Relaxed structures: P4/nmm Bi2OS2(001) on Fm-3m Li2O(111)

3 cells of Bi2OS2(001) on 5 of Li2O(111), with [110] along [1-21]; the film is strained by +0.1% and −3.7% in the plane and +1.9% along its normal. The learned potential PET-MAD placed the film on the substrate, for up to three pairs of terminations. DFT then relaxed up to 6 Å on each side of the interface, with the rest of the substrate held and the rest of the film rigid, and the same atoms of each slab alone.

The interface (24 Bi, 70 Li, 47 O and 24 S atoms), relaxed in r2SCAN+rVV10:
165
Lattice="0 5.5906 0 -8.0693 -2.7953 0 0 0 60.48" pbc="T T F"
Li -8.067 -0.934 7.749
Li -4.84 -0.934 7.749
Li -6.454 1.861 7.749
Li -3.226 1.861 7.749
Li -1.612 4.657 7.749
O -6.453 -0.001 8.377
O -3.225 -0.001 8.377
O -8.067 2.794 8.377
O -4.839 2.794 8.377
O -1.611 2.794 8.377
Li -6.451 -1.863 9.035
Li -8.065 0.932 9.035
Li -4.837 0.932 9.035
Li -1.61 0.932 9.035
Li -3.223 3.727 9.035
Li -6.455 -0.002 10.347
Li -3.227 -0.002 10.347
Li -4.841 2.793 10.347
Li -1.614 2.793 10.347
Li 0 5.588 10.347
O -6.451 -1.864 11.004
O -8.065 0.931 11.004
O -4.837 0.931 11.004
O -1.609 0.931 11.004
O -3.223 3.727 11.004
Li -8.068 -0.934 11.651
Li -4.841 -0.934 11.651
Li -6.454 1.862 11.651
Li -3.227 1.862 11.651
Li -1.613 4.657 11.651
Li -6.455 -1.863 12.956
Li -4.842 0.932 12.956
Li -1.614 0.932 12.956
Li -3.228 3.727 12.956
Li 0 3.727 12.956
O -4.842 -0.932 13.615
O -6.455 1.863 13.615
O -3.228 1.864 13.615
O 0 1.864 13.615
O -1.614 4.659 13.615
Li -6.455 0 14.274
Li -3.228 0 14.274
Li 0 0 14.274
Li -4.842 2.795 14.274
Li -1.614 2.795 14.274
Li -4.842 -0.932 15.592
Li -6.455 1.863 15.592
Li -3.228 1.864 15.592
Li 0 1.864 15.592
Li -1.614 4.659 15.592
O -6.455 0 16.25
O -3.228 0 16.25
O 0 0 16.25
O -4.842 2.795 16.25
O -1.614 2.795 16.25
Li -6.455 -1.863 16.909
Li -4.842 0.932 16.909
Li -1.614 0.932 16.909
Li -3.228 3.727 16.909
Li 0 3.727 16.909
Li -6.455 0 18.227
Li -3.228 0 18.227
Li 0 0 18.227
Li -4.842 2.795 18.227
Li -1.614 2.795 18.227
O -6.455 -1.863 18.886
O -4.842 0.932 18.886
O -1.614 0.932 18.886
O -3.228 3.727 18.886
O 0 3.727 18.886
Li -4.842 -0.932 19.545
Li -6.455 1.863 19.545
Li -3.228 1.864 19.545
Li 0 1.864 19.545
Li -1.614 4.659 19.545
Li -6.456 -1.873 20.855
Li -4.836 0.931 20.857
Li -1.617 0.942 20.86
Li -3.225 3.737 20.86
Li -0.006 3.727 20.857
O -4.832 -0.931 21.508
O -6.456 1.861 21.498
O -3.221 1.87 21.525
O -0.011 1.866 21.51
O -1.62 4.665 21.526
Li -6.457 -0.021 22.146
Li -3.216 0.022 22.187
Li -0.018 -0.001 22.168
Li -4.826 2.791 22.165
Li -1.625 2.819 22.188
Li -6.458 1.846 23.433
Li -4.819 -0.93 23.473
Li -3.214 1.883 23.547
Li -0.024 1.869 23.481
Li -1.625 4.678 23.552
O -6.455 -0.028 24.085
O -8.057 2.793 24.132
O -4.855 2.789 24.125
O -3.24 0.032 24.201
O -1.604 2.83 24.209
Li -6.453 -1.882 24.648
Li -4.909 0.933 24.744
Li -7.997 0.938 24.764
Li -1.568 0.962 24.887
Li -3.284 3.756 24.881
S -6.514 1.15 27.395
S -1.139 1.114 27.479
S -3.815 3.911 27.471
Bi -6.513 -1.69 27.803
Bi -3.818 1.105 27.81
Bi -1.137 3.899 27.811
S -6.511 -1.675 30.289
S -3.828 1.114 30.303
S -1.127 3.909 30.305
Bi -6.512 1.12 31.681
Bi -1.132 1.12 31.681
Bi -3.822 3.916 31.681
O -7.857 -0.279 32.96
O -5.168 -0.279 32.96
O -2.478 -0.279 32.96
O -7.857 2.516 32.96
O -5.167 2.517 32.96
O -2.478 2.516 32.96
Bi -6.507 -1.674 34.24
Bi -3.817 1.121 34.24
Bi -1.127 3.916 34.24
S -6.511 1.119 35.635
S -1.132 1.119 35.635
S -3.821 3.915 35.635
Bi -6.514 1.122 38.147
Bi -1.134 1.122 38.147
Bi -3.824 3.917 38.147
S -6.513 -1.674 38.601
S -3.823 1.121 38.601
S -1.133 3.917 38.601
S -6.511 1.122 41.506
S -1.132 1.122 41.506
S -3.822 3.918 41.506
Bi -6.512 -1.678 41.959
Bi -3.823 1.117 41.959
Bi -1.133 3.912 41.959
S -6.513 -1.677 44.471
S -3.823 1.119 44.471
S -1.133 3.914 44.471
Bi -6.512 1.12 45.869
Bi -1.132 1.12 45.869
Bi -3.822 3.916 45.869
O -7.857 -0.279 47.148
O -5.168 -0.279 47.148
O -2.478 -0.279 47.148
O -7.857 2.516 47.148
O -5.167 2.517 47.148
O -2.478 2.516 47.148
Bi -6.507 -1.674 48.427
Bi -3.817 1.121 48.427
Bi -1.127 3.916 48.427
S -6.51 1.12 49.804
S -1.13 1.12 49.804
S -3.82 3.916 49.804
Bi -6.517 1.122 52.301
Bi -1.137 1.122 52.301
Bi -3.827 3.918 52.301
S -6.51 -1.671 52.755
S -3.82 1.124 52.755
S -1.13 3.92 52.755

The strained slab of P4/nmm Bi2OS2(001) alone (24 Bi, 12 O and 24 S atoms), relaxed in r2SCAN+rVV10:
60
Lattice="0 5.5906 0 -8.0693 -2.7953 0 0 0 38.4" pbc="T T F"
S -6.512 1.146 6.506
S -1.133 1.145 6.505
S -3.822 3.943 6.505
Bi -6.514 -1.656 6.947
Bi -3.824 1.139 6.946
Bi -1.134 3.934 6.947
S -6.513 -1.657 9.44
S -3.824 1.138 9.438
S -1.134 3.933 9.439
Bi -6.514 1.139 10.826
Bi -1.134 1.139 10.826
Bi -3.824 3.934 10.826
O -7.859 -0.26 12.105
O -5.17 -0.261 12.104
O -2.48 -0.26 12.105
O -7.859 2.534 12.104
O -5.169 2.535 12.105
O -2.48 2.534 12.104
Bi -6.509 -1.656 13.384
Bi -3.819 1.139 13.384
Bi -1.129 3.935 13.384
S -6.513 1.138 14.779
S -1.134 1.138 14.779
S -3.824 3.933 14.779
Bi -6.516 1.14 17.291
Bi -1.136 1.14 17.291
Bi -3.826 3.936 17.291
S -6.514 -1.655 17.746
S -3.825 1.14 17.746
S -1.135 3.935 17.746
S -6.514 1.141 20.651
S -1.134 1.141 20.651
S -3.824 3.936 20.651
Bi -6.514 -1.66 21.104
Bi -3.825 1.135 21.104
Bi -1.135 3.931 21.104
S -6.514 -1.658 23.616
S -3.825 1.137 23.616
S -1.135 3.933 23.616
Bi -6.514 1.139 25.013
Bi -1.134 1.139 25.013
Bi -3.824 3.934 25.013
O -7.859 -0.26 26.292
O -5.17 -0.261 26.292
O -2.48 -0.26 26.292
O -7.859 2.534 26.292
O -5.169 2.535 26.292
O -2.48 2.534 26.292
Bi -6.509 -1.656 27.571
Bi -3.819 1.139 27.571
Bi -1.129 3.935 27.571
S -6.511 1.139 28.948
S -1.132 1.139 28.948
S -3.822 3.934 28.948
Bi -6.519 1.141 31.445
Bi -1.139 1.141 31.445
Bi -3.829 3.936 31.445
S -6.512 -1.653 31.899
S -3.822 1.143 31.899
S -1.132 3.938 31.899
